Relaxed crystal structures

Y4IrTe3 (Cmmm), relaxed in r2SCAN+rVV10:
{"group": "Cmmm", "cell": {"a": 8.798, "b": 12.243, "c": 4.198}, "sites": [["Y", "4g", 0.2903, 0, 0], ["Y", "4j", 0, 0.272, 0.5], ["Ir", "2c", 0.5, 0, 0.5], ["Te", "2d", 0, 0, 0.5], ["Te", "4e", 0.25, 0.25, 0]]}

Nd4AsTe3 (Cmmm), relaxed in r2SCAN+rVV10:
{"group": "Cmmm", "cell": {"a": 8.937, "b": 12.537, "c": 4.378}, "sites": [["Nd", "4g", 0.2748, 0, 0], ["Nd", "4j", 0, 0.2653, 0.5], ["As", "2c", 0.5, 0, 0.5], ["Te", "2d", 0, 0, 0.5], ["Te", "4e", 0.25, 0.25, 0]]}

TlPm4Te3 (Cmmm), relaxed in r2SCAN+rVV10:
{"group": "Cmmm", "cell": {"a": 8.958, "b": 12.595, "c": 4.437}, "sites": [["Tl", "2a", 0, 0, 0], ["Pm", "4h", 0.2423, 0, 0.5], ["Pm", "4i", 0, 0.2438, 0], ["Te", "2b", 0.5, 0, 0], ["Te", "4f", 0.25, 0.25, 0.5]]}

Er4PdTe3 (Cmmm), relaxed in r2SCAN+rVV10:
{"group": "Cmmm", "cell": {"a": 8.719, "b": 12.084, "c": 4.121}, "sites": [["Er", "4g", 0.2861, 0, 0], ["Er", "4j", 0, 0.2641, 0.5], ["Pd", "2c", 0.5, 0, 0.5], ["Te", "2d", 0, 0, 0.5], ["Te", "4e", 0.25, 0.25, 0]]}

Er4BTe3 (Cmmm), relaxed in r2SCAN+rVV10:
{"group": "Cmmm", "cell": {"a": 8.518, "b": 11.896, "c": 4.076}, "sites": [["Er", "4g", 0.2947, 0, 0], ["Er", "4j", 0, 0.2847, 0.5], ["B", "2c", 0.5, 0, 0.5], ["Te", "2d", 0, 0, 0.5], ["Te", "4e", 0.25, 0.25, 0]]}
